Relaxed structures: R-3m Bi2Se3(0001) on P2/c ScTaO4(010)

5 cells of Bi2Se3(0001) on 3 of ScTaO4(010), with [10-10] along [10-1]; the film is strained by +2.6% and −3.7% in the plane and +0.8% along its normal. The learned potential PET-MAD placed the film on the substrate, for up to three pairs of terminations. DFT then relaxed up to 6 Å on each side of the interface, with the rest of the substrate held and the rest of the film rigid, and the same atoms of each slab alone.

The interface (30 Bi, 96 O, 24 Sc, 45 Se and 24 Ta atoms), relaxed in r2SCAN+rVV10:
219
Lattice="4.9332 5.1068 0 -9.4768 5.1068 0 0 0 64" pbc="T T F"
O -3.511 2.287 6.842
O 1.292 2.287 6.842
O -5.916 5.387 6.842
O -1.112 5.387 6.842
O 3.691 5.387 6.842
O -3.381 7.393 6.842
Sc -4.713 3.837 7.452
Sc 0.09 3.837 7.452
Sc -4.583 8.944 7.452
Ta -2.379 1.281 7.929
Ta -7.052 6.388 7.929
Ta -2.249 6.388 7.929
O -1.26 2.829 8.462
O -8.166 4.843 8.466
O -3.363 4.843 8.466
O 1.441 4.843 8.466
O -5.934 7.936 8.462
O -1.13 7.936 8.462
O -3.414 2.269 9.613
O 1.389 2.269 9.613
O -6.008 5.398 9.616
O -1.204 5.398 9.616
O 3.599 5.398 9.616
O -3.284 7.376 9.613
Ta -7.108 3.832 10.074
Ta -2.304 3.832 10.074
Ta 2.499 3.832 10.074
Sc 0.033 1.276 10.833
Sc -4.641 6.382 10.833
Sc 0.163 6.382 10.833
O -1.061 3.024 11.23
O -8.354 4.637 11.231
O -3.55 4.637 11.231
O 1.253 4.637 11.231
O -5.735 8.131 11.23
O -0.931 8.131 11.23
O -3.616 2.072 12.508
O 1.187 2.072 12.508
O -5.796 5.589 12.508
O -0.993 5.589 12.508
O 3.811 5.589 12.508
O -3.486 7.178 12.508
Sc -4.706 3.83 12.863
Sc 0.097 3.83 12.863
Sc -4.576 8.937 12.863
Ta -2.369 1.277 13.688
Ta -7.043 6.384 13.688
Ta -2.239 6.384 13.688
O -1.281 2.881 14.096
O -8.131 4.779 14.096
O -3.328 4.779 14.096
O 1.476 4.779 14.096
O -5.954 7.988 14.096
O -1.151 7.988 14.096
O -3.393 2.226 15.293
O 1.411 2.226 15.293
O -6.019 5.434 15.293
O -1.216 5.434 15.293
O 3.587 5.434 15.293
O -3.263 7.333 15.293
Ta -7.108 3.83 15.702
Ta -2.304 3.83 15.702
Ta 2.499 3.83 15.702
Sc 0.032 1.277 16.526
Sc -4.641 6.384 16.526
Sc 0.162 6.384 16.526
O -1.058 3.035 16.882
O -8.354 4.625 16.882
O -3.551 4.625 16.882
O 1.252 4.625 16.882
O -5.731 8.142 16.882
O -0.928 8.142 16.882
O -3.616 2.072 18.183
O 1.187 2.072 18.183
O -5.796 5.589 18.183
O -0.993 5.589 18.183
O 3.811 5.589 18.183
O -3.486 7.178 18.183
Sc -4.706 3.83 18.538
Sc 0.097 3.83 18.538
Sc -4.576 8.937 18.538
Ta -2.369 1.277 19.363
Ta -7.043 6.384 19.363
Ta -2.239 6.384 19.363
O -1.281 2.881 19.771
O -8.131 4.779 19.771
O -3.328 4.779 19.771
O 1.476 4.779 19.771
O -5.954 7.988 19.771
O -1.151 7.988 19.771
O -3.393 2.226 20.969
O 1.411 2.226 20.969
O -6.019 5.434 20.969
O -1.216 5.434 20.969
O 3.587 5.434 20.969
O -3.263 7.333 20.969
Ta -7.108 3.83 21.377
Ta -2.304 3.83 21.377
Ta 2.499 3.83 21.377
Sc 0.032 1.277 22.202
Sc -4.641 6.384 22.202
Sc 0.162 6.384 22.202
O -1.058 3.035 22.557
O -8.354 4.625 22.557
O -3.551 4.625 22.557
O 1.252 4.625 22.557
O -5.731 8.142 22.557
O -0.928 8.142 22.557
O -5.797 5.585 23.849
O -0.993 5.58 23.83
O -3.485 7.187 23.831
O -3.615 2.075 23.851
O 1.186 2.079 23.85
O 3.812 5.581 23.851
Sc -4.706 3.831 24.219
Sc 0.095 3.833 24.222
Sc -4.574 8.933 24.223
Ta -2.366 1.276 25.011
Ta -7.046 6.383 25.009
Ta -2.239 6.384 24.99
O -1.285 2.864 25.435
O -8.128 4.797 25.436
O -3.334 4.805 25.43
O 1.474 4.799 25.442
O -5.952 7.966 25.442
O -1.143 7.963 25.43
O 1.379 2.246 26.638
O -3.429 2.256 26.642
O -5.982 5.402 26.637
O -1.178 5.391 26.589
O 3.619 5.412 26.639
O -3.298 7.377 26.588
Ta -7.101 3.83 27.103
Ta -2.308 3.83 27.103
Ta 2.499 3.829 27.108
Sc 0.032 1.275 27.724
Sc 0.147 6.348 27.678
Sc -4.625 6.417 27.671
O -1.157 2.88 28.215
O -8.248 4.782 28.217
O -3.42 4.847 28.2
O 1.345 4.776 28.215
O -1.058 7.922 28.203
O -5.824 7.986 28.214
Se -0.816 4.946 30.633
Se 3.08 5.879 30.6
Se -7.552 6.875 30.602
Se -3.637 7.8 30.611
Se -4.685 3.83 30.702
Bi -5.893 8.623 32.102
Bi -0.276 2.494 32.176
Bi -6.955 4.517 32.181
Bi -3.073 5.557 32.21
Bi 0.785 6.592 32.243
Se 1.357 4.255 34.129
Se -9.226 5.3 34.096
Se -5.366 6.293 34.104
Se -1.445 7.352 34.125
Se -2.505 3.234 34.184
Bi 1.881 1.962 36.069
Bi -4.792 4.005 36.069
Bi -0.923 5.026 36.069
Bi 2.945 6.047 36.069
Bi -3.727 8.09 36.069
Se -0.363 2.666 37.639
Se 3.506 3.688 37.639
Se -7.036 4.709 37.639
Se -3.167 5.731 37.639
Se 0.701 6.752 37.639
Se -2.523 3.263 40.41
Se 1.346 4.284 40.41
Se -9.196 5.306 40.41
Se -5.327 6.327 40.41
Se -1.458 7.348 40.41
Bi -4.764 3.97 41.979
Bi -0.896 4.992 41.979
Bi 2.973 6.013 41.979
Bi -7.568 7.034 41.979
Bi -3.7 8.056 41.979
Se -0.331 2.625 43.927
Se -7.004 4.668 43.927
Se -3.135 5.689 43.927
Se 0.734 6.711 43.927
Se -5.939 8.753 43.927
Bi 0.236 0.26 45.878
Bi -2.568 3.324 45.878
Bi 1.301 4.345 45.878
Bi -5.372 6.388 45.878
Bi -1.503 7.409 45.878
Se 1.861 1.986 47.449
Se -4.812 4.028 47.449
Se -0.943 5.05 47.449
Se 2.926 6.071 47.449
Se -3.747 8.114 47.449
Se -0.299 2.582 50.219
Se -6.972 4.625 50.219
Se -3.103 5.646 50.219
Se 0.766 6.667 50.219
Se -5.907 8.71 50.219
Bi -2.54 3.289 51.789
Bi 1.329 4.311 51.789
Bi -9.213 5.332 51.789
Bi -5.344 6.353 51.789
Bi -1.475 7.375 51.789
Se 1.872 1.986 53.712
Se -4.801 4.028 53.712
Se -0.932 5.05 53.712
Se 2.936 6.071 53.712
Se -3.736 8.114 53.712
Bi -0.391 2.723 55.658
Bi 3.478 3.745 55.658
Bi -7.063 4.766 55.658
Bi -3.195 5.787 55.658
Bi 0.674 6.809 55.658
Se 0.167 0.37 57.21
Se -2.637 3.434 57.21
Se 1.232 4.455 57.21
Se -5.441 6.498 57.21
Se -1.572 7.519 57.21

The strained slab of R-3m Bi2Se3(0001) alone (30 Bi and 45 Se atoms), relaxed in r2SCAN+rVV10:
75
Lattice="4.9332 5.1068 0 -9.4768 5.1068 0 0 0 40.32" pbc="T T F"
Se -4.693 3.836 6.879
Se -0.823 4.856 6.882
Se 3.044 5.876 6.877
Se -7.498 6.899 6.877
Se -3.625 7.917 6.878
Bi -0.269 2.502 8.427
Bi -6.942 4.547 8.428
Bi -3.072 5.567 8.431
Bi 0.797 6.59 8.429
Bi -5.876 8.63 8.426
Se -2.53 3.235 10.374
Se 1.337 4.256 10.373
Se -9.205 5.279 10.373
Se -5.337 6.3 10.374
Se -1.465 7.323 10.374
Bi -4.799 3.977 12.302
Bi -0.931 4.998 12.302
Bi 2.938 6.02 12.302
Bi -7.603 7.041 12.302
Bi -3.735 8.062 12.302
Se -0.37 2.639 13.872
Se 3.498 3.66 13.872
Se -7.043 4.681 13.872
Se -3.174 5.703 13.872
Se 0.694 6.724 13.872
Se -2.53 3.235 16.643
Se 1.338 4.256 16.643
Se -9.203 5.278 16.643
Se -5.334 6.299 16.643
Se -1.466 7.32 16.643
Bi -4.771 3.942 18.212
Bi -0.903 4.964 18.212
Bi 2.966 5.985 18.212
Bi -7.576 7.006 18.212
Bi -3.707 8.028 18.212
Se -0.338 2.597 20.16
Se -7.011 4.64 20.16
Se -3.142 5.662 20.16
Se 0.726 6.683 20.16
Se -5.946 8.726 20.16
Bi -2.575 3.296 22.111
Bi 1.294 4.317 22.111
Bi -9.248 5.339 22.111
Bi -5.379 6.36 22.111
Bi -1.51 7.381 22.111
Se 1.854 1.958 23.682
Se -4.819 4 23.682
Se -0.95 5.022 23.682
Se 2.918 6.043 23.682
Se -3.754 8.086 23.682
Se -0.306 2.554 26.453
Se -6.979 4.597 26.453
Se -3.11 5.618 26.453
Se 0.759 6.64 26.453
Se -5.914 8.682 26.453
Bi -2.547 3.261 28.022
Bi 1.321 4.283 28.022
Bi -9.22 5.304 28.022
Bi -5.351 6.326 28.022
Bi -1.483 7.347 28.022
Se 1.865 1.958 29.945
Se -4.808 4.001 29.945
Se -0.94 5.022 29.945
Se 2.929 6.043 29.945
Se -3.744 8.086 29.945
Bi -0.398 2.695 31.891
Bi 3.471 3.717 31.891
Bi -7.071 4.738 31.891
Bi -3.202 5.76 31.891
Bi 0.667 6.781 31.891
Se 0.16 0.342 33.444
Se -2.644 3.406 33.444
Se 1.225 4.427 33.444
Se -5.448 6.47 33.444
Se -1.579 7.491 33.444
